Relaxed surfaces of CoCd3Cr8S16 (P63mc)

Miller indices refer to the conventional cell with roughly a = 7.2 Å, c = 23.5 Å. A slab's termination, or an adsorbate's site, needn't be the most stable one. Unless it was free, the lattice is the bulk crystal's, which may come from another functional.

A (10-13) slab (18 Cd, 6 Co, 48 Cr and 96 S atoms, net moment 126 μB), relaxed in r2SCAN with the first 84 atoms held:
168
Lattice="7.2102 0 0 3.6051 29.9733 0 0 0 30.1374" pbc="T T F"
S 1.575 3.775 11.402
S 5.635 3.775 11.402
Cd 3.605 15.617 11.719
Cd 3.605 2.401 11.803
S 7.21 25.9 11.952
S 3.605 25.587 12.064
S 7.21 6.369 12.314
S 3.605 6.516 12.401
S 7.21 10.304 12.435
Cr 3.605 23.193 12.451
Cd 3.605 29.953 12.531
Cr 1.803 11.874 12.722
Cr 5.407 11.874 12.722
S 7.21 13.49 12.682
S 3.605 10.263 12.765
S 7.21 17.543 12.925
S 5.617 28.527 12.878
S 8.803 28.527 12.878
S 3.605 13.465 12.972
S 7.21 20.705 13.126
Cr 7.21 4.166 13.198
Cr 5.42 19.148 13.204
Cr 9.001 19.148 13.204
S 3.605 20.822 13.25
S 3.605 17.565 13.278
Cr 5.408 26.21 13.533
Cr 9.012 26.21 13.533
Cd 7.21 8.294 13.855
S 3.605 1.578 14.147
S 7.21 1.928 14.091
Cd 7.21 15.436 14.24
S 5.162 23.901 14.17
S 9.258 23.901 14.17
Cr 7.21 29.184 14.582
Cd 7.21 22.63 14.667
S 1.782 4.542 14.866
S 5.428 4.542 14.866
Cr 3.605 6.255 14.888
S 7.21 26.803 15.032
S 2.012 11.741 15.126
S 5.198 11.741 15.126
S 3.605 26.525 15.119
S 2.048 8.087 15.204
S 5.162 8.087 15.204
Cr 3.605 9.923 15.158
Cr 3.605 13.547 15.394
Co 3.605 20.259 15.435
Cr 1.815 2.202 15.652
Cr 5.396 2.202 15.652
S 2.03 15.346 15.669
S 5.18 15.346 15.669
Cr 3.605 17.184 15.657
S 5.387 18.893 15.66
S 9.033 18.893 15.66
Cr 3.605 24.258 15.972
Co 7.21 4.622 16.248
S 5.635 29.846 16.277
S 8.785 29.846 16.277
Cd 7.21 11.714 16.593
Cd 3.605 28.472 16.678
S 3.605 21.998 16.827
S 7.21 21.685 16.939
S 3.605 2.466 17.188
S 7.21 2.613 17.275
S 3.605 6.401 17.309
Cr 7.21 19.29 17.326
Cd 7.21 26.051 17.406
S 7.21 6.36 17.639
Cr 1.802 7.971 17.596
Cr 5.408 7.971 17.596
S 3.605 9.587 17.556
S 7.21 9.563 17.847
S 3.605 13.641 17.799
S 5.198 24.625 17.752
S 9.222 24.625 17.752
S 3.605 16.803 18
Cr 3.605 0.263 18.073
Cr 5.396 15.246 18.078
Cr 9.025 15.246 18.078
S 7.21 16.92 18.124
S 7.21 13.662 18.153
Cr 5.407 22.308 18.408
Cr 9.013 22.308 18.408
Cd 3.605 4.392 18.729
S 7.21 29.412 7.205
S 3.605 21.577 7.821
S 3.605 24.547 7.903
S 1.591 2.345 7.979
S 5.619 2.345 7.979
Cr 7.21 27.215 8.013
S 7.21 24.774 8.343
Cd 3.605 3.675 8.357
S 7.21 21.493 8.401
Cr 5.372 23.049 8.472
Cr 9.049 23.049 8.472
Cr 1.929 0.216 8.774
Cr 5.281 0.216 8.774
S 7.21 5.498 9.189
S 3.605 5.923 9.183
S 5.538 27.838 9.427
S 8.883 27.838 9.427
Cr 7.21 3.132 9.633
Cd 3.605 19.945 9.575
Cd 3.605 10.571 9.725
Cd 3.605 26.202 9.657
S 1.732 8.558 10.026
S 5.478 8.558 10.026
S 7.21 0.698 10.117
Cr 7.21 10.146 10.22
S 1.581 12.011 10.22
S 5.629 12.011 10.22
S 5.664 15.657 10.226
S 8.757 15.657 10.226
S 3.605 0.409 10.341
Cr 7.21 13.908 10.418
Co 7.21 24.164 10.531
Cr 7.21 17.348 10.643
Cr 1.775 6.101 10.71
Cr 5.435 6.101 10.71
S 5.632 19.207 10.768
S 8.788 19.207 10.768
Cr 7.21 21.053 10.752
S 5.428 22.79 10.814
S 8.992 22.79 10.814
Cr 7.21 28.142 11.166
Co 3.605 8.428 11.322
S 5.582 19.976 18.996
S 8.839 19.976 18.996
S 3.605 27.662 19.026
S 7.21 28.009 18.951
Cd 3.605 11.525 19.291
Cr 3.605 25.25 19.463
Cd 3.605 18.64 19.56
S 1.829 0.689 19.696
S 5.381 0.689 19.696
Cr 7.21 2.382 19.758
S 3.605 22.87 19.944
S 1.53 4.223 20.027
S 5.68 4.223 20.027
S 1.597 7.903 20.037
S 5.613 7.903 20.037
Cr 7.21 6.075 20.073
Cr 7.21 9.792 20.146
S 7.21 22.474 20.074
Co 7.21 16.319 20.299
Cr 7.21 13.349 20.394
S 5.455 14.979 20.469
S 8.966 14.979 20.469
Cr 5.406 28.408 20.516
Cr 9.015 28.408 20.516
S 1.505 11.494 20.638
S 5.705 11.494 20.638
Cr 7.21 20.083 20.604
Co 3.605 0.806 21.077
Cd 7.21 24.634 21.088
S 5.225 25.999 21.168
S 9.195 25.999 21.168
Cd 3.605 7.243 21.337
S 7.21 18.136 21.541
S 7.21 28.778 22.05
S 3.605 28.837 22.084
S 7.21 2.425 22.159
Cr 1.759 4.031 22.305
Cr 5.451 4.031 22.305
S 3.605 2.525 22.399
S 7.21 5.659 22.465
Cr 3.605 26.685 22.644
S 3.605 5.481 22.958

A (10-10) slab (12 Cd, 4 Co, 32 Cr and 64 S atoms, net moment 84 μB), relaxed in r2SCAN with the first 66 atoms held:
112
Lattice="7.2102 0 0 0 23.3985 0 0 0 31.0327" pbc="T T F"
S 3.605 8.897 11.616
S 1.593 17.442 12.273
S 5.617 17.442 12.273
Cr 1.815 10.325 12.401
Cr 5.396 10.325 12.401
Cr 1.791 22.024 12.387
Cr 5.42 22.024 12.387
S 2.012 5.743 12.515
S 5.198 5.743 12.515
S 0 20.596 13.173
Co 3.605 0.887 13.435
S 3.605 3.114 13.435
Cr 3.605 7.321 13.435
S 3.605 11.491 13.435
S 0 11.66 13.412
Cd 3.605 13.957 13.435
Cr 0 16.044 13.434
Cd 3.605 18.339 13.435
S 3.605 20.834 13.435
S 0 2.94 13.718
S 2.03 8.897 14.344
S 5.18 8.897 14.344
Cr 1.803 4.344 14.475
Cr 5.407 4.344 14.475
S 1.823 23.359 14.464
S 5.387 23.359 14.464
S 1.557 14.639 14.617
S 5.653 14.639 14.617
S 3.605 5.743 15.274
Cr 0 1.312 15.516
S 0 5.581 15.516
Cd 0 8.075 15.516
Cr 3.605 10.325 15.503
Cr 0 13.011 15.516
S 0 17.28 15.516
Cd 0 19.774 15.516
Cr 3.605 22.024 15.53
S 3.605 17.442 15.758
S 1.557 2.94 16.416
S 5.653 2.94 16.416
S 1.823 11.66 16.569
S 5.387 11.66 16.569
Cr 1.803 16.044 16.557
Cr 5.407 16.044 16.557
S 2.03 20.596 16.688
S 5.18 20.596 16.688
S 0 14.639 17.315
Cd 3.605 2.258 17.598
Cr 0 4.344 17.599
Cd 3.605 6.64 17.598
S 3.605 9.135 17.598
Co 3.605 12.586 17.598
S 3.605 14.813 17.598
Cr 3.605 19.02 17.598
S 3.605 23.19 17.598
S 0 23.359 17.621
S 0 8.897 17.86
S 2.012 17.442 18.518
S 5.198 17.442 18.518
Cr 1.791 10.325 18.645
Cr 5.42 10.325 18.645
Cr 1.815 22.024 18.632
Cr 5.396 22.024 18.632
S 1.593 5.743 18.759
S 5.617 5.743 18.759
S 3.605 20.596 19.417
Cr 3.605 15.649 7.42
S 1.886 14.445 8.316
S 5.325 14.445 8.316
Cd 0 12.746 8.794
S 3.605 17.241 9.094
S 0 17.496 9.414
Cr 3.605 13.196 9.603
Cd 3.605 19.57 9.609
Cr 0 22.096 9.688
Cr 1.722 16.085 10.267
Cr 5.488 16.085 10.267
S 1.898 11.799 10.382
S 5.313 11.799 10.382
S 1.588 20.612 10.397
S 5.622 20.612 10.397
S 3.605 14.866 11.144
S 0 9.265 11.256
S 0 14.819 11.344
Cr 0 18.972 11.33
Co 0 12.566 11.445
S 3.605 23.297 11.432
S 0 0.008 11.465
Cd 0 7.014 12.081
Cd 0 18.713 18.951
Co 0 0.866 19.588
S 3.605 11.598 19.601
S 0 11.708 19.567
S 0 3.12 19.689
Cr 0 7.273 19.702
S 0 20.964 19.777
S 3.605 3.167 19.889
S 1.588 8.913 20.636
S 5.622 8.913 20.636
S 1.898 0.1 20.651
S 5.313 0.1 20.651
Cr 1.722 4.386 20.765
Cr 5.488 4.386 20.765
Cr 0 10.397 21.344
Cr 3.605 1.497 21.43
Cd 3.605 7.871 21.424
S 0 5.796 21.619
S 3.605 5.542 21.939
Cd 0 1.047 22.239
S 1.886 2.745 22.717
S 5.325 2.745 22.717
Cr 3.605 3.95 23.613

A (10-13) slab (18 Cd, 6 Co, 48 Cr and 96 S atoms, net moment 124 μB), relaxed in r2SCAN with the first 83 atoms held:
168
Lattice="7.2102 0 0 3.6051 29.9733 0 0 0 29.911" pbc="T T F"
S 1.575 3.775 11.402
S 5.635 3.775 11.402
Cd 3.605 15.617 11.719
Cd 3.605 2.401 11.803
S 7.21 25.9 11.952
S 3.605 25.587 12.064
S 7.21 6.369 12.314
S 3.605 6.516 12.401
S 7.21 10.304 12.435
Cr 3.605 23.193 12.451
Cd 3.605 29.953 12.531
Cr 1.803 11.874 12.722
Cr 5.407 11.874 12.722
S 7.21 13.49 12.682
S 3.605 10.263 12.765
S 7.21 17.543 12.925
S 5.617 28.527 12.878
S 8.803 28.527 12.878
S 3.605 13.465 12.972
S 7.21 20.705 13.126
Cr 7.21 4.166 13.198
Cr 5.42 19.148 13.204
Cr 9.001 19.148 13.204
S 3.605 20.822 13.25
S 3.605 17.565 13.278
Cr 5.408 26.21 13.533
Cr 9.012 26.21 13.533
Cd 7.21 8.294 13.855
S 3.605 1.578 14.147
S 7.21 1.928 14.091
Cd 7.21 15.436 14.24
S 5.162 23.901 14.17
S 9.258 23.901 14.17
Cr 7.21 29.184 14.582
Cd 7.21 22.63 14.667
S 1.782 4.542 14.866
S 5.428 4.542 14.866
Cr 3.605 6.255 14.888
S 7.21 26.803 15.032
S 2.012 11.741 15.126
S 5.198 11.741 15.126
S 3.605 26.525 15.119
S 2.048 8.087 15.204
S 5.162 8.087 15.204
Cr 3.605 9.923 15.158
Cr 3.605 13.547 15.394
Co 3.605 20.259 15.435
Cr 1.815 2.202 15.652
Cr 5.396 2.202 15.652
S 2.03 15.346 15.669
S 5.18 15.346 15.669
Cr 3.605 17.184 15.657
S 5.387 18.893 15.66
S 9.033 18.893 15.66
Cr 3.605 24.258 15.972
Co 7.21 4.622 16.248
S 5.635 29.846 16.277
S 8.785 29.846 16.277
Cd 7.21 11.714 16.593
Cd 3.605 28.472 16.678
S 3.605 21.998 16.827
S 7.21 21.685 16.939
S 3.605 2.466 17.188
S 7.21 2.613 17.275
S 3.605 6.401 17.309
Cr 7.21 19.29 17.326
Cd 7.21 26.051 17.406
S 7.21 6.36 17.639
Cr 1.802 7.971 17.596
Cr 5.408 7.971 17.596
S 3.605 9.587 17.556
S 7.21 9.563 17.847
S 3.605 13.641 17.799
S 5.198 24.625 17.752
S 9.222 24.625 17.752
S 3.605 16.803 18
Cr 3.605 0.263 18.073
Cr 5.396 15.246 18.078
Cr 9.025 15.246 18.078
S 7.21 16.92 18.124
S 7.21 13.662 18.153
Cr 5.407 22.308 18.408
Cr 9.013 22.308 18.408
S 7.21 29.412 7.203
S 3.605 21.571 7.833
S 3.605 24.543 7.908
S 1.568 2.344 7.958
S 5.643 2.344 7.958
Cr 7.21 27.205 8.013
Cd 3.605 3.611 8.23
S 7.21 24.769 8.345
S 7.21 21.493 8.394
Cr 5.371 23.042 8.475
Cr 9.049 23.042 8.475
Cr 3.605 8.247 8.699
Cr 1.928 0.204 8.768
Cr 5.282 0.204 8.768
Cd 3.605 10.973 8.875
S 3.605 5.879 9.145
S 7.21 5.489 9.184
S 5.533 27.839 9.423
S 8.887 27.839 9.423
Cr 7.21 3.129 9.639
Cd 3.605 19.932 9.587
Cd 3.605 26.197 9.665
S 7.21 0.699 10.111
S 1.722 8.464 10.062
S 5.488 8.464 10.062
Cr 7.21 10.219 10.193
S 5.66 15.645 10.224
S 8.76 15.645 10.224
S 3.605 0.413 10.33
S 1.586 12.027 10.254
S 5.625 12.027 10.254
Cr 7.21 13.875 10.421
Co 7.21 24.159 10.542
Cr 7.21 17.328 10.644
Cr 1.745 6.089 10.736
Cr 5.465 6.089 10.736
S 5.636 19.199 10.768
S 8.785 19.199 10.768
Cr 7.21 21.043 10.752
S 5.427 22.781 10.807
S 8.993 22.781 10.807
Cr 7.21 28.142 11.167
Co 3.605 8.52 11.38
Cd 3.605 4.381 18.71
S 7.21 28.011 18.939
S 5.603 19.977 19
S 8.817 19.977 19
S 3.605 27.647 19.011
Cd 3.605 11.519 19.289
Cr 3.605 25.285 19.525
Cd 3.605 18.665 19.553
S 1.814 0.666 19.668
S 5.396 0.666 19.668
Cr 7.21 2.355 19.724
S 3.605 22.835 19.931
S 1.528 4.203 20.003
S 5.682 4.203 20.003
S 1.596 7.894 20.042
S 5.614 7.894 20.042
Cr 7.21 6.052 20.077
Cr 7.21 9.789 20.147
S 7.21 22.545 20.069
Co 7.21 16.32 20.3
Cr 7.21 13.366 20.395
S 5.454 14.981 20.476
S 8.966 14.981 20.476
S 1.5 11.504 20.633
S 5.711 11.504 20.633
Cr 7.21 20.177 20.594
Cr 5.343 28.341 20.555
Cr 9.077 28.341 20.555
Cd 7.21 24.913 20.843
Co 3.605 0.666 21.01
S 5.122 26.024 21.208
S 9.299 26.024 21.208
Cd 3.605 7.188 21.329
S 7.21 18.184 21.495
S 3.605 28.843 21.962
S 7.21 2.345 22.115
S 7.21 28.709 22.05
S 3.605 2.438 22.282
Cr 1.761 3.95 22.27
Cr 5.449 3.95 22.27
S 7.21 5.583 22.459
S 3.605 5.395 22.919

A (10-15) slab (18 Cd, 6 Co, 48 Cr and 96 S atoms, net moment 126 μB), relaxed in r2SCAN with the first 60 atoms held:
168
Lattice="7.2102 0 0 3.6051 39.0158 0 0 0 25.6142" pbc="T T F"
S 5.162 38.521 10.935
S 9.258 38.521 10.935
S 3.605 9.231 11.091
Co 7.21 34.905 11.08
Cr 7.21 1.294 11.349
S 7.21 9.163 11.438
S 3.605 32.583 11.452
S 7.21 32.703 11.573
S 3.605 22.376 11.715
S 7.21 22.667 11.7
S 1.593 3.062 11.772
S 5.617 3.062 11.772
Cd 3.605 6.862 11.838
Cr 1.815 10.715 11.762
Cr 5.396 10.715 11.762
Cr 3.605 30.229 11.758
Cr 7.21 25.085 11.859
Cr 7.21 14.819 12.044
Cr 3.605 19.968 11.974
S 7.21 27.486 12.03
S 3.605 12.242 12.076
S 3.605 27.839 12.063
S 7.21 12.325 12.225
S 3.605 17.565 12.237
S 7.21 17.234 12.268
Cr 7.21 4.744 12.483
S 3.605 36.363 12.552
S 7.21 36.241 12.862
Cd 3.605 2.67 13.186
S 1.575 6.418 13.199
S 5.635 6.418 13.199
Cr 5.408 37.811 13.222
Cr 9.012 37.811 13.222
Cd 3.605 34.062 13.425
S 5.387 30.177 13.466
S 9.033 30.177 13.466
S 7.21 0.37 13.588
Cr 7.21 8.2 13.647
Cr 5.42 27.714 13.643
Cr 9.001 27.714 13.643
Cd 3.605 23.872 13.711
S 5.635 25.303 13.666
S 8.785 25.303 13.666
Cr 1.803 17.471 13.846
Cr 5.407 17.471 13.846
S 2.012 19.878 13.79
S 5.198 19.878 13.79
Cd 7.21 21.345 13.811
S 3.605 0.274 13.862
S 1.557 15.076 13.886
S 5.653 15.076 13.886
Cr 7.21 31.829 13.916
Cd 3.605 13.721 14.049
S 1.782 9.855 14.076
S 5.428 9.855 14.076
Co 7.21 11.233 14.2
S 5.653 33.525 14.679
S 8.768 33.525 14.679
S 7.21 4.234 14.836
Co 3.605 29.908 14.824
S 7.213 14.402 7.172
S 1.963 4.876 7.304
S 7.167 37.209 7.508
S 3.609 14.187 7.698
S 7.213 26.985 7.713
S 3.599 28.256 7.673
S 4.912 8.078 7.876
S 1.748 8.477 7.873
Cr 3.053 6.611 8.034
S 7.215 17.252 7.99
S 3.595 37.288 7.96
Cr 1.77 15.667 8.159
Cr 5.448 15.669 8.157
S 3.607 32.379 8.199
S 7.21 32.835 8.282
Cd 7.18 12.345 8.405
S 3.605 22.135 8.436
Cr 7.202 35.216 8.377
S 3.609 17.369 8.46
S 7.21 22.586 8.473
Cr 7.211 24.945 8.561
Cr 3.6 30.155 8.65
Cr 3.606 19.835 8.707
S 3.674 2.374 8.79
Cr 3.512 9.666 8.833
S 7.227 2.23 9.022
Co 0.062 0.049 9.098
Cd 6.972 7.704 9.269
Cd 7.227 38.939 9.281
Cr 1.855 3.813 9.403
S 5.16 11.366 9.414
S 2.011 11.443 9.455
Cr 5.404 3.691 9.588
Cd 7.207 28.435 9.646
Cd 3.604 26.709 9.684
S 5.383 35.089 9.795
S 9.031 35.09 9.787
S 3.674 5.318 9.874
Cr 3.608 13.186 9.872
Cr 5.405 32.664 9.852
Cr 9.015 32.663 9.851
S 7.193 5.289 10.097
Cd 7.211 18.452 10.086
Cr 5.403 22.482 10.067
Cr 9.018 22.481 10.067
S 5.508 24.926 10.092
S 8.914 24.925 10.093
S 5.319 30.236 10.052
S 9.097 30.236 10.056
S 1.947 20.075 10.246
S 5.264 20.076 10.246
Cr 3.599 36.728 10.182
S 1.826 14.845 10.354
S 5.398 14.839 10.35
Co 3.612 16.24 10.438
S 3.612 4.212 15.087
Cr 7.212 35.31 15.142
S 3.608 27.685 15.247
S 7.194 27.65 15.289
Cr 1.797 5.71 15.501
Cr 5.42 5.712 15.504
S 7.212 17.373 15.48
S 3.604 17.658 15.461
Cr 7.23 25.276 15.528
S 5.62 37.103 15.543
S 8.8 37.105 15.542
Cd 7.215 1.835 15.748
Cr 3.606 20.072 15.699
S 3.609 22.418 15.679
Cr 7.211 14.966 15.8
S 7.249 22.882 15.769
S 7.214 7.223 15.853
Cr 3.606 9.808 15.912
S 7.211 12.578 15.916
S 3.607 7.376 15.968
S 3.606 12.215 15.993
Cr 7.212 38.902 16.134
S 7.188 31.276 16.335
S 3.649 31.259 16.607
Cd 3.602 36.183 16.631
Cr 5.426 32.841 16.846
Cd 7.234 19.37 16.916
Cr 9.027 32.809 16.859
S 2.098 1.397 17.016
S 5.119 1.397 17.012
Cd 3.607 15.786 17.033
Cd 5.947 29.18 17.017
Cr 5.371 22.707 17.08
Cr 9.097 22.768 17.115
Cr 3.609 3.248 17.181
Cd 7.212 9.206 17.241
S 5.487 25.018 17.201
S 9.06 25.109 17.184
Cr 3.756 26.497 17.229
Cr 1.776 12.444 17.345
Cr 5.436 12.443 17.344
S 7.232 34.34 17.38
S 5.154 20.407 17.535
S 2.076 20.451 17.549
S 1.836 4.775 17.73
S 5.379 4.777 17.735
Co 3.607 6.021 17.686
S 1.534 14.744 17.656
S 5.679 14.743 17.657
S 2.109 10.181 17.797
S 5.104 10.18 17.795
S 3.604 34.083 17.795
S 4.474 28.072 18.577

A (10-12) slab (12 Cd, 4 Co, 32 Cr and 64 S atoms, net moment 84 μB), relaxed in r2SCAN with the first 52 atoms held:
112
Lattice="7.2102 0 0 0 26.5226 0 0 0 26.4445" pbc="T T F"
Cr 1.815 4.695 11.01
Cr 5.396 4.695 11.01
S 3.605 16.334 11.018
Cr 1.815 17.963 10.998
Cr 5.396 17.963 10.998
S 1.557 22.812 11.074
S 5.653 22.812 11.074
Co 0 7.184 11.15
S 0 16.42 11.362
S 3.605 25.823 11.387
S 3.605 12.305 11.524
S 0 25.566 11.524
S 0 12.334 11.814
Cd 3.605 21.655 11.796
S 3.605 9.128 11.867
Cr 1.802 10.723 11.861
Cr 5.408 10.723 11.861
S 2.03 2.521 12.052
S 5.18 2.521 12.052
S 0 9.148 12.199
S 3.605 5.237 12.471
S 0 5.398 12.53
Cd 0 1.243 12.699
Cd 3.605 14.505 12.699
Cr 0 23.495 12.779
Co 0 19.465 12.987
S 1.782 18.163 13.458
S 5.428 18.163 13.458
Cd 3.605 7.413 13.632
Cr 3.605 3.235 13.746
Cr 0 16.483 13.77
Cd 3.605 25.52 13.859
S 0 21.429 14.035
S 1.575 14.678 14.12
S 5.635 14.678 14.12
S 1.593 11.035 14.248
S 5.617 11.035 14.248
Cr 0 12.86 14.18
S 3.605 21.142 14.203
S 1.593 24.182 14.462
S 5.617 24.182 14.462
Cr 0 9.254 14.614
S 3.605 1.199 15.034
Cr 0 5.598 15.023
S 1.557 7.458 14.996
S 5.653 7.458 14.996
Cr 3.605 18.86 15.023
S 0 0.865 15.154
S 1.823 3.911 15.315
S 5.387 3.911 15.315
Cr 1.802 22.025 15.532
Cr 5.408 22.025 15.532
Cd 0 19.005 7.95
S 1.799 20.956 7.963
S 5.411 20.956 7.963
Co 3.605 22.197 8.059
Cr 3.605 19.417 8.432
S 2.025 17.586 8.545
S 5.185 17.586 8.545
S 0 24.095 8.601
S 3.605 24.232 8.602
S 2.077 13.975 8.657
S 5.133 13.975 8.657
Cr 3.605 15.72 8.806
S 2.035 0.574 8.935
S 5.175 0.574 8.935
Cd 0 1.888 9.147
Cd 0 8.892 9.102
Cr 3.605 12.282 9.217
S 2.023 10.403 9.365
S 5.187 10.403 9.365
S 0 4.257 9.523
Cr 0 21.931 9.538
S 3.605 3.845 9.611
Cr 3.605 8.57 9.721
S 1.863 6.993 9.834
S 5.347 6.993 9.834
Cd 0 14.158 10.045
Cr 1.796 24.993 9.96
Cr 5.415 24.993 9.96
Cr 3.605 1.579 10.45
S 3.605 19.45 10.702
S 0 19.611 10.749
Cd 3.605 11.161 15.921
Cr 0 25.096 16.019
S 0 16.367 16.243
S 3.605 16.65 16.308
Cr 1.867 14.908 16.353
Cr 5.343 14.908 16.353
Cr 1.801 1.869 16.498
Cr 5.409 1.869 16.498
Co 3.605 4.294 16.616
S 0 13.342 16.571
S 2.024 19.859 16.581
S 5.186 19.859 16.581
Cd 0 18.647 16.766
S 3.605 13.485 16.915
S 0 22.855 16.946
S 0 9.317 17.062
S 3.605 22.666 17.077
Cr 1.761 7.707 17.241
Cr 5.449 7.707 17.241
S 0 6.091 17.402
S 3.605 9.225 17.47
S 3.605 6.213 17.609
S 1.571 26.176 17.606
S 5.64 26.176 17.606
Cd 3.605 24.944 17.762
S 3.605 2.51 17.952
S 0 2.633 17.961
Cr 3.605 20.574 18.1
Cr 0 0.647 18.922
